Relaxed surfaces of ZnGeAu2O4 (I-42d)

Miller indices refer to the conventional cell with roughly a = 4.5 Å, c = 24.0 Å. A slab's termination, or an adsorbate's site, needn't be the most stable one. Unless it was free, the lattice is the bulk crystal's, which may come from another functional.

A (112) slab (16 Au, 8 Ge, 32 O and 8 Zn atoms), relaxed in r2SCAN with the first 24 atoms held:
64
Lattice="6.2746 0 0 0 12.5056 0 0 0 26.7189" pbc="T T F"
O 3.025 5.308 11.044
O 1.681 11.561 11.044
O 0.112 5.297 11.086
O 4.594 11.55 11.086
Zn 0 0 11.311
Ge 3.137 0 11.311
Ge 1.569 6.253 11.311
Zn 4.706 6.253 11.311
O 3.116 0.585 12.967
O 1.59 6.837 12.967
O 0.022 0.528 13.184
O 4.684 6.781 13.184
Au 3.193 2.55 13.535
Au 1.513 8.803 13.535
Au 6.219 2.522 13.642
Au 4.761 8.775 13.642
O 3.249 4.51 14.123
O 6.163 4.521 14.081
O 1.457 10.763 14.123
O 4.818 10.774 14.081
Zn 1.569 5.466 14.348
Ge 4.706 5.466 14.348
Ge 0 11.719 14.348
Zn 3.137 11.719 14.348
O 5.793 2.595 7.289
O 3.89 8.781 7.321
Au 4.188 10.688 7.629
Au 5.792 4.532 7.686
O 5.803 6.587 7.695
O 0.93 0.12 7.766
O 4.374 0.223 7.775
O 3.009 6.209 7.972
Ge 5.838 1.162 8.205
Ge 4.275 7.35 8.226
Zn 2.618 0.605 8.344
Zn 1.29 6.726 8.269
Au 0.393 10.537 8.617
O 5.988 1.386 9.978
O 4.591 7.65 9.972
O 2.953 1.3 10.145
O 1.447 7.568 10.152
Au 4.629 9.585 10.533
Au 2.993 3.301 10.629
Au 6.218 3.33 10.56
Au 1.637 9.517 10.706
O 4.796 6.117 15.987
O 6.199 12.259 15.994
O 1.725 6.027 16.18
O 3.296 12.369 16.194
Au 0.11 1.714 16.414
Au 1.766 8.017 16.605
Au 4.753 8.121 16.581
O 0.225 3.635 16.738
Au 3.23 1.959 16.779
O 1.842 10.014 17.075
Ge 1.463 4.764 17.426
O 4.711 10.074 17.428
Zn 0.168 10.889 17.392
Zn 4.971 4.83 17.533
Ge 3.236 11.078 17.453
O 3.096 3.975 17.556
Au 1.354 0.541 18.417
O 0.308 5.387 18.562
O 2.888 11.813 18.998

A (110) slab (16 Au, 8 Ge, 32 O and 8 Zn atoms), relaxed in r2SCAN:
64
Lattice="6.2746 0 0 -3.1373 12.1057 0 0 0 28.114" pbc="T T F"
O 4.654 1.274 7.758
O -1.929 11.853 8.095
Zn 3.076 0.315 8.403
Ge 5.835 0.298 8.572
O 2.055 7.119 8.605
Au 1.843 9.088 8.793
O 1.542 11.053 8.821
Au -1.855 9.948 9.298
O 0.332 5.088 9.771
Ge 1.803 6.081 9.94
O 3.18 4.957 9.978
Au 0.14 3.051 10.101
O -0.13 1.041 10.196
Au 3.116 2.919 10.298
Zn -1.376 5.635 10.276
O 3.02 0.877 10.382
O 1.683 6.899 11.513
Au 1.591 8.95 11.719
Zn -3.068 11.997 11.699
O -1.478 6.907 11.757
Au -1.429 8.957 11.783
Ge 0.077 11.994 11.799
O -1.39 10.984 11.915
O 1.527 11.006 11.884
O -0.032 4.931 13.097
O 3.36 4.942 13.195
Ge -1.472 5.934 13.244
Zn 1.667 5.902 13.162
O 3.204 0.845 13.283
Au 0.042 2.9 13.345
Au 3.293 2.89 13.284
O 0.14 0.866 13.43
O -1.429 6.919 14.684
O 1.636 6.898 14.831
Au 1.725 8.943 14.83
Au -1.527 8.953 14.769
O 1.792 10.995 14.919
Ge -3.04 11.987 14.87
O -1.601 10.983 15.017
Zn 0.098 11.954 14.953
O 0.178 4.932 16.199
O 3.096 4.953 16.23
Au 0.14 2.904 16.331
Ge 1.646 5.941 16.315
O 0.09 0.854 16.357
Au 3.159 2.897 16.395
Zn -1.5 5.944 16.415
O 3.252 0.846 16.601
O 1.452 6.93 17.732
Au 1.547 8.972 17.816
Zn -2.944 11.688 17.838
O -1.698 7.093 17.918
Au -1.428 9.104 18.013
O 1.611 11.01 18.136
Ge 3.372 0.028 18.174
O -1.236 11.141 18.344
Au -0.287 3.895 18.816
Au 3.412 3.035 19.321
O 3.111 5.001 19.293
O 3.624 1.066 19.509
Ge 4.266 6.351 19.542
Zn 1.507 6.368 19.711
O -0.36 5.8 20.019
O 3.086 7.327 20.356

A (112) slab (32 Au, 16 Ge, 64 O and 16 Zn atoms), relaxed in r2SCAN with the first 48 atoms held:
128
Lattice="12.5056 0 0 0 12.5493 0 0 0 26.368" pbc="T T F"
O 4.521 0.112 11.26
O 10.774 1.457 11.26
O 4.51 3.025 11.302
O 10.763 4.818 11.302
O 4.521 6.387 11.26
O 10.774 7.731 11.26
O 4.51 9.3 11.302
O 10.763 11.093 11.302
Ge 11.719 0 11.528
Ge 5.466 1.569 11.528
Zn 11.719 3.137 11.528
Zn 5.466 4.706 11.528
Ge 11.719 6.275 11.528
Ge 5.466 7.843 11.528
Zn 11.719 9.412 11.528
Zn 5.466 10.981 11.528
O 12.303 0.022 13.184
O 6.05 1.547 13.184
O 12.303 6.296 13.184
O 6.05 7.822 13.184
O 12.247 3.116 13.401
O 5.994 4.728 13.401
O 12.247 9.39 13.401
O 5.994 11.002 13.401
Au 8.016 1.624 13.752
Au 1.763 6.219 13.752
Au 8.016 7.899 13.752
Au 1.763 12.494 13.752
Au 1.735 3.193 13.859
Au 7.988 4.651 13.859
Au 1.735 9.467 13.859
Au 7.988 10.925 13.859
O 9.976 1.681 14.339
O 3.734 3.249 14.297
O 9.987 4.594 14.297
O 3.723 6.163 14.339
O 9.976 7.955 14.339
O 3.734 9.524 14.297
O 9.987 10.869 14.297
O 3.723 12.437 14.339
Zn 10.931 0 14.565
Zn 4.679 1.569 14.565
Ge 10.931 3.137 14.565
Ge 4.679 4.706 14.565
Zn 10.931 6.275 14.565
Zn 4.679 7.843 14.565
Ge 10.931 9.412 14.565
Ge 4.679 10.981 14.565
O 8.087 8.466 7.38
O 1.834 11.926 7.38
O 1.767 8.9 7.553
O 8.02 11.493 7.553
O 12.156 1.671 7.833
O 7.433 3.399 7.788
O 1.181 4.445 7.788
O 5.903 6.172 7.833
Au 9.882 8.116 7.88
Au 3.629 12.276 7.88
Au 3.633 9.438 7.951
Au 9.886 10.955 7.951
Au 9.377 3.791 8.131
Au 3.124 4.053 8.131
O 5.645 9.692 8.106
O 11.897 10.7 8.106
O 5.633 0.079 8.161
O 11.886 7.764 8.161
Au 9.858 1.069 8.333
Au 3.606 6.774 8.333
Zn 6.289 1.852 8.429
O 5.015 3.461 8.425
O 11.267 4.383 8.425
Zn 0.036 5.992 8.429
Zn 6.615 7.91 8.361
Zn 0.362 12.482 8.361
Ge 0.083 3.205 8.494
Ge 6.336 4.638 8.494
Ge 0.333 9.242 8.456
Ge 6.586 11.151 8.456
O 0.586 3.032 10.197
O 6.839 4.812 10.197
O 0.622 9.349 10.216
O 6.875 11.044 10.216
O 6.786 1.691 10.376
O 0.533 6.152 10.376
O 6.784 7.896 10.377
O 0.531 12.496 10.377
Au 2.528 3.011 10.804
Au 8.781 4.832 10.804
Au 2.547 9.338 10.815
Au 8.799 11.055 10.815
Au 2.512 0.039 10.853
Au 8.761 1.529 10.86
Au 2.508 6.314 10.86
Au 8.765 7.804 10.853
O 11.499 3.167 16.229
O 5.246 4.677 16.229
O 11.501 9.412 16.225
O 5.249 10.981 16.225
O 11.452 0.003 16.415
O 5.191 1.592 16.393
O 11.443 6.251 16.393
O 5.199 7.84 16.415
Au 0.921 0.098 16.828
Au 0.976 3.038 16.778
Au 7.229 4.805 16.778
Au 7.174 7.745 16.828
Au 0.989 9.306 16.769
Au 7.241 11.087 16.769
Au 7.167 1.495 16.901
Au 0.914 6.348 16.901
Zn 9.85 3.135 17.321
Zn 3.597 4.709 17.321
Zn 9.864 9.425 17.322
Zn 3.612 10.968 17.322
O 2.897 0.148 17.387
O 9.138 1.425 17.45
O 2.885 6.418 17.45
O 9.149 7.695 17.387
O 2.905 2.973 17.472
O 9.158 4.871 17.472
O 2.9 9.254 17.471
O 9.153 11.138 17.471
Ge 4.001 1.543 17.759
Ge 10.254 6.3 17.759
Ge 10.306 0.018 17.927
Ge 4.053 7.825 17.927
O 4.828 1.469 19.198
O 11.081 6.375 19.198

A (103) slab (24 Au, 12 Ge, 48 O and 12 Zn atoms), relaxed in r2SCAN with the first 38 atoms held:
96
Lattice="8.8737 0 0 -2.2184 13.8145 0 0 0 25.884" pbc="T T F"
Au 3.406 3.147 10.998
Au 7.843 3.147 10.998
O -1.015 7.697 11.041
O 3.422 7.697 11.041
O 1.204 12.411 10.955
O 5.641 12.411 10.955
Ge 0 6.333 11.484
Ge 4.437 6.333 11.484
O 1.045 0.332 11.874
O 5.482 0.332 11.874
O 3.391 4.984 11.9
O 7.828 4.984 11.9
Au -1.109 9.482 12.039
Au 3.328 9.482 12.039
Zn 0 12.706 12.456
Zn 4.437 12.706 12.456
Au 1.031 2.078 12.942
Au 5.468 2.078 12.942
O 1.015 6.69 12.873
O 5.452 6.69 12.873
O -1.204 11.281 13.011
O 3.233 11.281 13.011
Zn 2.218 5.264 13.428
Zn 6.655 5.264 13.428
Au 1.109 8.489 13.845
Au 5.546 8.489 13.845
O 1.045 3.824 14.01
O 5.482 3.824 14.01
O 1.173 12.986 13.984
O 5.61 12.986 13.984
Ge 2.218 11.637 14.4
Ge 6.655 11.637 14.4
O 1.204 10.274 14.843
O 5.641 10.274 14.843
Au 3.406 1.009 14.886
Au 7.843 1.009 14.886
O 3.422 5.559 14.929
O 7.859 5.559 14.929
O 3.838 10.111 6.982
O -0.723 10.129 7.079
Au 8.208 2.773 7.507
O 1.376 2.763 7.641
O 6.164 2.762 7.623
Ge 4.242 8.779 7.945
O -0.989 7.27 7.979
O 3.451 7.292 7.951
Ge -0.248 8.783 7.984
Au 3.536 11.733 8.142
Au -0.947 11.803 8.185
Zn 6.432 1.254 8.695
Zn 1.97 1.416 8.755
Au 5.751 4.212 8.961
Au 1.261 4.26 9.009
O 5.644 8.836 8.982
O 1.2 8.856 8.953
O 3.181 13.509 9.081
O -1.259 13.603 9.096
Zn 2.271 7.25 9.462
Zn 6.683 7.2 9.477
O 3.433 1.339 10.01
Au 1.269 10.629 9.976
Au 5.715 10.616 10.001
O 1.058 5.948 10.146
O 5.432 5.906 10.106
O 7.718 1.273 10.198
Ge 2.199 13.783 10.517
Ge 6.619 13.794 10.535
Ge 4.4 4.176 15.349
Ge -0.019 4.189 15.367
O 3.28 2.883 15.686
O 3.28 12.024 15.735
O -1.227 12.062 15.781
O 7.872 2.817 15.874
Au 3.486 7.344 15.9
Au -0.94 7.353 15.891
Zn 4.489 10.719 16.421
Zn 0.029 10.771 16.407
O 5.394 4.364 16.788
O 0.966 4.465 16.802
O -0.996 9.13 16.916
O 3.403 9.12 16.919
Au 3.48 13.71 16.875
Au -0.905 13.759 16.922
Zn 6.407 2.738 17.128
Zn 1.996 2.905 17.19
Au 5.747 6.153 17.703
Au 1.278 6.251 17.739
Ge 1.98 9.219 17.921
Ge 6.45 9.16 17.919
O 5.664 10.649 17.935
O 1.236 10.731 17.902
O 5.813 1.391 18.244
O 1.728 1.396 18.26
Au 3.771 1.383 18.376
O 6.024 7.803 18.833
O 1.525 7.899 18.875

A (105) slab (32 Au, 16 Ge, 64 O and 16 Zn atoms), relaxed in r2SCAN with the first 46 atoms held:
128
Lattice="8.8737 0 0 -2.2184 16.4189 0 0 0 27.3051" pbc="T T F"
O 1.015 2.948 11.406
O 5.452 2.948 11.406
Zn 2.218 1.432 11.608
Zn 6.655 1.432 11.608
O -1.173 16.314 11.832
O 3.264 16.314 11.832
Au 1.188 13.372 12.017
Au 5.624 13.372 12.017
O -1.173 10.429 12.201
O 3.264 10.429 12.201
Zn 0 8.892 12.426
Zn 4.437 8.892 12.426
O 3.233 7.376 12.628
O 7.67 7.376 12.628
Au 1.109 4.466 12.777
Au 5.546 4.466 12.777
O 3.422 1.363 13.136
O 7.859 1.363 13.136
Ge 2.218 16.352 13.244
Ge 6.655 16.352 13.244
O 1.173 14.943 13.329
O 5.61 14.943 13.329
Au -1.188 11.873 13.653
Au 3.249 11.873 13.653
O 1.173 8.803 13.976
O 5.61 8.803 13.976
Ge 2.218 7.393 14.061
Ge 6.655 7.393 14.061
O 1.204 5.964 14.169
O 5.641 5.964 14.169
Au 3.328 2.861 14.528
Au 7.764 2.861 14.528
O -1.204 16.37 14.677
O 3.233 16.37 14.677
Zn 0 14.854 14.879
Zn 4.437 14.854 14.879
O -1.173 13.317 15.104
O 3.264 13.317 15.104
Au 1.188 10.374 15.288
Au 5.624 10.374 15.288
O 3.264 7.432 15.473
O 7.701 7.432 15.473
Zn 0 5.895 15.697
Zn 4.437 5.895 15.697
O 3.233 4.379 15.899
O 7.67 4.379 15.899
O 1.974 15.136 7.266
O 5.523 14.947 7.361
O 5.528 12.008 7.537
O 1.152 12.278 7.599
Au -0.581 6.307 7.676
O 6.285 6.328 7.837
O 1.429 6.261 7.884
Ge 6.203 13.494 7.938
Ge 2.127 13.589 7.963
Au 1.397 0.548 8.413
O 0.951 2.966 8.537
O 5.41 2.989 8.49
Zn 6.372 4.566 8.481
Zn 1.928 4.606 8.592
Au 3.94 0.05 8.741
Au 7.711 0.008 8.706
O -1.197 13.471 8.864
Zn 4.443 11.525 9.048
Zn -0.044 11.737 8.992
O 3.475 13.338 9.043
Au 3.693 7.828 9.225
O 3.132 10.231 9.327
O -1.218 10.325 9.299
Au 1.162 7.571 9.429
Au 6.205 7.569 9.429
Ge 4.473 2.972 9.933
O 7.768 4.331 9.939
O 3.382 4.366 9.852
O 7.767 1.529 10.041
Ge -0.038 2.939 9.97
O 3.511 1.494 10.103
Au -1.172 14.88 10.367
Au 3.418 14.79 10.493
Ge 6.727 10.434 10.739
O 1.16 11.846 10.657
O 5.6 11.803 10.68
Ge 2.199 10.421 10.775
O 5.773 8.94 10.92
O 1.138 8.999 10.891
Au 3.315 5.847 11.268
Au 7.771 5.832 11.309
Au 1.118 1.497 15.994
Au 5.538 1.466 16.051
O 5.75 14.836 16.349
O 1.151 14.719 16.433
Ge 2.243 13.313 16.546
Ge 6.677 13.331 16.543
O 5.584 11.934 16.623
O 1.174 11.909 16.654
Au -1.02 8.958 16.814
Au 3.272 8.873 16.928
O 5.726 5.829 17.204
Ge 2.183 4.389 17.336
O 1.114 5.799 17.263
O 1.113 2.999 17.364
Ge 6.692 4.353 17.373
O 5.612 2.951 17.465
Au 6.191 16.199 17.849
Au 1.173 16.159 17.88
O 3.208 13.423 17.98
O -1.304 13.542 17.996
Au 3.694 15.862 18.118
O -0.964 10.415 18.262
Zn 4.406 11.997 18.274
Zn -0.015 12.258 18.291
O 3.245 10.291 18.421
Au 1.058 7.329 18.586
Au 6.16 7.274 18.565
Zn 4.147 2.719 18.712
Zn -0.283 2.768 18.823
O 7.633 4.347 18.814
O 3.173 4.36 18.768
Au 3.614 6.79 18.888
Ge 6.564 10.155 19.34
Ge 1.767 10.273 19.341
O 3.646 1.061 19.415
O 8.502 1.003 19.455
Au 1.636 1.017 19.615
O 5.577 11.46 19.695
O 1.108 11.76 19.763
O 1.089 8.819 19.918
O 6.415 8.608 20.039
